Relaxed structures: P3121 BaZnO2(0001) on C2/m As2Te3(100)

4 cells of BaZnO2(0001) on 3 of As2Te3(100), with [1-100] along [001]; the film is strained by +2.9% and −1.3% in the plane and −0.7% along its normal. The learned potential PET-MAD placed the film on the substrate, for up to three pairs of terminations. DFT then relaxed up to 6 Å on each side of the interface, with the rest of the substrate held and the rest of the film rigid, and the same atoms of each slab alone.

The interface (48 As, 36 Ba, 72 O, 72 Te and 36 Zn atoms), relaxed in r2SCAN+rVV10:
264
Lattice="0 10.0225 0 -12.0649 0 0 0 0 64" pbc="T T F"
Te -10.056 5.13 7.696
Te -6.034 5.13 7.696
Te -2.013 5.13 7.696
As -8.044 6.503 8.896
As -4.022 6.503 8.896
As -0.001 6.503 8.896
Te -8.052 1.828 9.11
Te -4.03 1.828 9.11
Te -0.009 1.828 9.11
As -10.063 3.485 10.236
As -6.042 3.485 10.236
As -2.02 3.485 10.236
Te -10.061 8.779 10.543
Te -6.039 8.779 10.543
Te -2.018 8.779 10.543
Te -8.046 5.363 11.26
Te -4.024 5.363 11.26
Te -0.003 5.363 11.26
As -8.053 0.605 11.571
As -4.031 0.605 11.571
As -0.009 0.605 11.571
Te -10.061 2.265 12.691
Te -6.039 2.265 12.691
Te -2.018 2.265 12.691
As -10.054 7.554 12.866
As -6.032 7.554 12.866
As -2.011 7.554 12.866
Te -8.043 8.959 14.073
Te -4.022 8.959 14.073
Te 0 8.959 14.073
Te -8.043 4.615 15.065
Te -4.022 4.615 15.065
Te 0 4.615 15.065
As -10.054 6.02 16.272
As -6.032 6.02 16.272
As -2.011 6.02 16.272
Te -10.054 1.298 16.448
Te -6.032 1.298 16.448
Te -2.011 1.298 16.448
As -8.043 2.949 17.557
As -4.022 2.949 17.557
As 0 2.949 17.557
Te -8.043 8.182 17.827
Te -4.022 8.182 17.827
Te 0 8.182 17.827
Te -10.054 4.8 18.614
Te -6.032 4.8 18.614
Te -2.011 4.8 18.614
As -10.054 0.011 18.884
As -6.032 0.011 18.884
As -2.011 0.011 18.884
Te -8.043 1.662 19.993
Te -4.022 1.662 19.993
Te 0 1.662 19.993
As -8.043 6.962 20.169
As -4.022 6.962 20.169
As 0 6.962 20.169
Te -10.054 8.367 21.376
Te -6.032 8.367 21.376
Te -2.011 8.367 21.376
Te -10.054 4.023 22.368
Te -6.032 4.023 22.368
Te -2.011 4.023 22.368
As -8.043 5.428 23.575
As -4.022 5.428 23.575
As 0 5.428 23.575
Te -8.043 0.706 23.751
Te -4.022 0.706 23.751
Te 0 0.706 23.751
As -10.054 2.357 24.86
As -6.032 2.357 24.86
As -2.011 2.357 24.86
Te -10.054 7.59 25.13
Te -6.032 7.59 25.13
Te -2.011 7.59 25.13
Te -8.043 4.208 25.917
Te -4.022 4.208 25.917
Te 0 4.208 25.917
As -8.043 9.442 26.187
As -4.022 9.442 26.187
As 0 9.442 26.187
Te -10.054 1.07 27.296
Te -6.032 1.07 27.296
Te -2.011 1.07 27.296
As -10.054 6.37 27.472
As -6.032 6.37 27.472
As -2.011 6.37 27.472
Te -8.043 7.775 28.679
Te -4.022 7.775 28.679
Te 0 7.775 28.679
Te -8.043 3.431 29.671
Te -4.022 3.431 29.671
Te 0 3.431 29.671
As -10.048 4.816 30.878
As -2.02 4.844 30.915
As -5.989 4.877 30.927
Te -10.072 0.091 31.004
Te -6.03 0.089 30.99
Te -1.997 0.086 31.076
As -7.999 1.792 32.054
As -4.039 1.779 32.116
As -12.05 1.807 32.155
Te -4.01 6.979 32.318
Te -0.037 6.992 32.41
Te -8.025 6.955 32.454
Te -6.056 3.517 33.183
Te -10.028 3.57 33.204
Te -2.013 3.556 33.221
As -6.019 8.83 33.416
As -10.04 8.941 33.418
As -2.001 8.897 33.455
Te -8.02 0.492 34.495
Te -12.037 0.511 34.599
Te -4.068 0.503 34.563
As -3.991 5.843 34.654
As -0.046 5.814 34.727
As -7.978 5.859 34.841
Te -10.044 7.146 36.022
Te -5.888 7.214 35.998
Te -1.964 6.974 36.281
Ba -5.473 3.679 37.308
O -6.991 1.829 37.668
Ba -2.268 0.106 37.808
Ba -11.61 4.237 37.803
O -0.58 1.979 37.892
O -0.814 7.751 38.002
Ba -8.287 9.764 37.95
O -3.74 2.323 38.304
O -7.003 7.755 38.565
Zn -8.091 2.729 38.973
Zn -11.31 7.75 39.036
Zn -2.052 2.693 39.06
O -9.769 3.532 39.161
Zn -5.301 7.706 39.261
O -6.721 4.001 39.606
O -3.942 8.985 39.588
O -10.161 9.067 39.667
O -1.178 4.168 39.854
Ba -8.387 6.096 40.02
Ba -5.343 1.367 40.079
Ba -11.261 1.467 40.09
Ba -2.263 6.497 40.092
O -8.022 1.1 40.335
O -11.119 6.276 40.254
O -1.852 1.137 40.441
O -4.796 6.271 40.479
Zn -11.821 4.694 41.14
Zn -5.692 4.676 41.106
Zn -8.857 9.609 41.161
Zn -2.82 9.675 41.155
O -8.031 8.126 42.004
O -1.934 8.215 42.048
O -11.023 3.25 42.118
O -4.921 3.19 42.059
Ba -8.363 2.917 42.265
Ba -2.28 2.963 42.313
Ba -11.354 7.942 42.356
Ba -5.374 7.944 42.408
O -4.201 0.233 42.519
O -7.181 5.269 42.48
O -1.089 5.331 42.548
O -10.179 0.258 42.555
Zn -11.125 1.698 43.392
Zn -5.092 1.698 43.392
Zn -8.108 6.709 43.392
Zn -2.076 6.709 43.392
O -6.815 1.75 44.241
O -0.783 1.75 44.241
O -9.831 6.762 44.241
O -3.799 6.762 44.241
Ba -11.451 4.632 44.502
Ba -5.418 4.632 44.502
Ba -8.434 9.643 44.502
Ba -2.402 9.643 44.502
O -9.833 2.502 44.762
O -3.801 2.502 44.762
O -6.817 7.513 44.762
O -0.784 7.513 44.762
Zn -8.109 2.555 45.61
Zn -2.077 2.555 45.61
Zn -11.126 7.566 45.61
Zn -5.093 7.566 45.61
O -7.199 4.024 46.436
O -1.167 4.024 46.436
O -10.216 9.035 46.436
O -4.183 9.035 46.436
Ba -11.386 1.347 46.709
Ba -5.354 1.347 46.709
Ba -8.37 6.359 46.709
Ba -2.338 6.359 46.709
O -8.008 1.108 47.002
O -1.976 1.108 47.002
O -11.024 6.119 47.002
O -4.992 6.119 47.002
Zn -11.912 4.631 47.828
Zn -5.879 4.631 47.828
Zn -8.896 9.643 47.828
Zn -2.863 9.643 47.828
O -11.023 3.141 48.651
O -4.991 3.141 48.651
O -8.007 8.152 48.651
O -1.974 8.152 48.651
Ba -8.368 2.901 48.949
Ba -2.336 2.901 48.949
Ba -11.384 7.912 48.949
Ba -5.352 7.912 48.949
O -10.21 0.228 49.225
O -4.178 0.228 49.225
O -7.194 5.239 49.225
O -1.162 5.239 49.225
Zn -11.125 1.698 50.047
Zn -5.092 1.698 50.047
Zn -8.108 6.709 50.047
Zn -2.076 6.709 50.047
O -6.815 1.75 50.896
O -0.783 1.75 50.896
O -9.831 6.762 50.896
O -3.799 6.762 50.896
Ba -11.451 4.632 51.158
Ba -5.418 4.632 51.158
Ba -8.434 9.643 51.158
Ba -2.402 9.643 51.158
O -9.833 2.502 51.417
O -3.801 2.502 51.417
O -6.817 7.513 51.417
O -0.784 7.513 51.417
Zn -8.158 2.544 52.328
Zn -2.125 2.544 52.328
Zn -11.11 7.543 52.319
Zn -5.077 7.543 52.319
O -7.241 3.95 53.138
O -1.208 3.95 53.138
Ba -11.412 1.237 53.17
Ba -5.38 1.237 53.17
Ba -8.292 6.247 53.211
Ba -2.26 6.247 53.211
O -10.134 8.949 53.255
O -4.102 8.949 53.255
O -11.026 5.98 53.501
O -4.993 5.98 53.501
O -7.976 1.078 53.7
O -1.944 1.078 53.7
Zn -8.627 9.567 54.621
Zn -2.595 9.567 54.621
Zn -10.982 4.804 55.057
Zn -4.95 4.804 55.057
O -7.547 8.079 55.166
O -1.514 8.079 55.166
O -11.087 2.85 55.324
O -5.055 2.85 55.324
Ba -7.723 3.321 55.583
Ba -1.69 3.321 55.583
Ba -11.011 7.717 55.663
Ba -4.979 7.717 55.663
O -9.277 5.433 55.767
O -3.244 5.433 55.767
Zn -10.406 1.454 56.135
Zn -4.373 1.454 56.135
Zn -7.812 6.504 56.183
Zn -1.78 6.504 56.183
O -6.317 5.411 56.312
O -0.285 5.411 56.312
O -9.713 9.903 56.296
O -3.681 9.903 56.296

The strained slab of P3121 BaZnO2(0001) alone (36 Ba, 72 O and 36 Zn atoms), relaxed in r2SCAN+rVV10:
144
Lattice="0 10.0225 0 -12.0649 0 0 0 0 32" pbc="T T F"
O -6.797 1.944 6.731
O -0.764 1.944 6.732
Ba -11.752 4.261 6.715
Ba -5.719 4.261 6.715
Ba -8.066 9.76 6.913
Ba -2.034 9.761 6.913
O -6.926 7.552 7.271
O -0.893 7.552 7.271
O -9.88 3.264 7.731
O -3.848 3.264 7.73
Zn -8.13 2.651 7.96
Zn -2.098 2.651 7.96
Zn -11.372 7.747 8.161
Zn -5.339 7.747 8.161
O -10.051 9.021 8.528
O -4.018 9.021 8.528
O -7.016 4.005 8.865
O -0.983 4.005 8.865
Ba -11.278 1.5 9.005
Ba -5.246 1.5 9.005
Ba -8.364 6.26 9.096
Ba -2.331 6.26 9.096
O -7.96 1.045 9.277
O -1.928 1.045 9.278
O -10.972 6.277 9.395
O -4.939 6.277 9.395
Zn -8.884 9.613 10.121
Zn -2.852 9.613 10.121
Zn -11.759 4.694 10.172
Zn -5.726 4.694 10.172
O -8.001 8.152 10.992
O -1.968 8.152 10.992
O -10.938 3.217 11.084
O -4.906 3.218 11.084
Ba -8.299 2.903 11.249
Ba -2.266 2.904 11.249
Ba -11.38 7.954 11.393
Ba -5.348 7.954 11.393
O -10.189 0.25 11.507
O -4.156 0.25 11.507
O -7.149 5.278 11.547
O -1.117 5.278 11.547
Zn -11.109 1.697 12.384
Zn -5.076 1.697 12.384
Zn -8.092 6.708 12.384
Zn -2.06 6.708 12.384
O -6.799 1.75 13.233
O -0.767 1.75 13.233
O -9.815 6.761 13.233
O -3.783 6.761 13.233
Ba -11.435 4.631 13.495
Ba -5.402 4.631 13.495
Ba -8.418 9.643 13.495
Ba -2.386 9.643 13.495
O -9.817 2.502 13.755
O -3.785 2.502 13.755
O -6.801 7.513 13.755
O -0.768 7.513 13.755
Zn -8.093 2.554 14.603
Zn -2.061 2.554 14.603
Zn -11.11 7.565 14.603
Zn -5.077 7.565 14.603
O -7.183 4.023 15.428
O -1.151 4.023 15.428
O -10.2 9.034 15.428
O -4.167 9.034 15.428
Ba -11.37 1.347 15.701
Ba -5.338 1.347 15.701
Ba -8.354 6.358 15.701
Ba -2.322 6.358 15.701
O -7.992 1.107 15.995
O -1.96 1.107 15.995
O -11.008 6.119 15.995
O -4.976 6.119 15.995
Zn -11.896 4.631 16.821
Zn -5.863 4.631 16.821
Zn -8.88 9.642 16.821
Zn -2.847 9.642 16.821
O -11.007 3.14 17.644
O -4.975 3.14 17.644
O -7.991 8.151 17.644
O -1.958 8.151 17.644
Ba -8.352 2.9 17.941
Ba -2.32 2.9 17.941
Ba -11.368 7.912 17.941
Ba -5.336 7.912 17.941
O -10.194 0.227 18.217
O -4.162 0.227 18.217
O -7.178 5.239 18.217
O -1.146 5.239 18.217
Zn -11.109 1.697 19.04
Zn -5.076 1.697 19.04
Zn -8.092 6.708 19.04
Zn -2.06 6.708 19.04
O -6.799 1.75 19.889
O -0.767 1.75 19.889
O -9.815 6.761 19.889
O -3.783 6.761 19.889
Ba -11.435 4.631 20.15
Ba -5.402 4.631 20.15
Ba -8.418 9.643 20.15
Ba -2.386 9.643 20.15
O -9.817 2.502 20.41
O -3.785 2.502 20.41
O -6.801 7.513 20.41
O -0.768 7.513 20.41
Zn -8.142 2.543 21.321
Zn -2.109 2.543 21.321
Zn -11.094 7.542 21.312
Zn -5.061 7.542 21.312
O -7.225 3.949 22.131
O -1.192 3.949 22.131
Ba -11.396 1.236 22.162
Ba -5.364 1.236 22.162
Ba -8.276 6.247 22.203
Ba -2.243 6.247 22.203
O -10.118 8.948 22.247
O -4.086 8.948 22.247
O -11.01 5.979 22.494
O -4.977 5.979 22.494
O -7.96 1.077 22.693
O -1.928 1.077 22.693
Zn -8.611 9.566 23.614
Zn -2.579 9.566 23.614
Zn -10.966 4.804 24.05
Zn -4.934 4.804 24.05
O -7.531 8.079 24.159
O -1.498 8.079 24.159
O -11.071 2.85 24.316
O -5.039 2.85 24.316
Ba -7.707 3.32 24.576
Ba -1.674 3.32 24.576
Ba -10.995 7.716 24.655
Ba -4.963 7.716 24.655
O -9.261 5.432 24.76
O -3.228 5.432 24.76
Zn -10.39 1.454 25.128
Zn -4.357 1.454 25.128
Zn -7.796 6.503 25.176
Zn -1.764 6.503 25.176
O -6.301 5.41 25.305
O -0.269 5.41 25.305
O -9.697 9.903 25.289
O -3.665 9.903 25.289
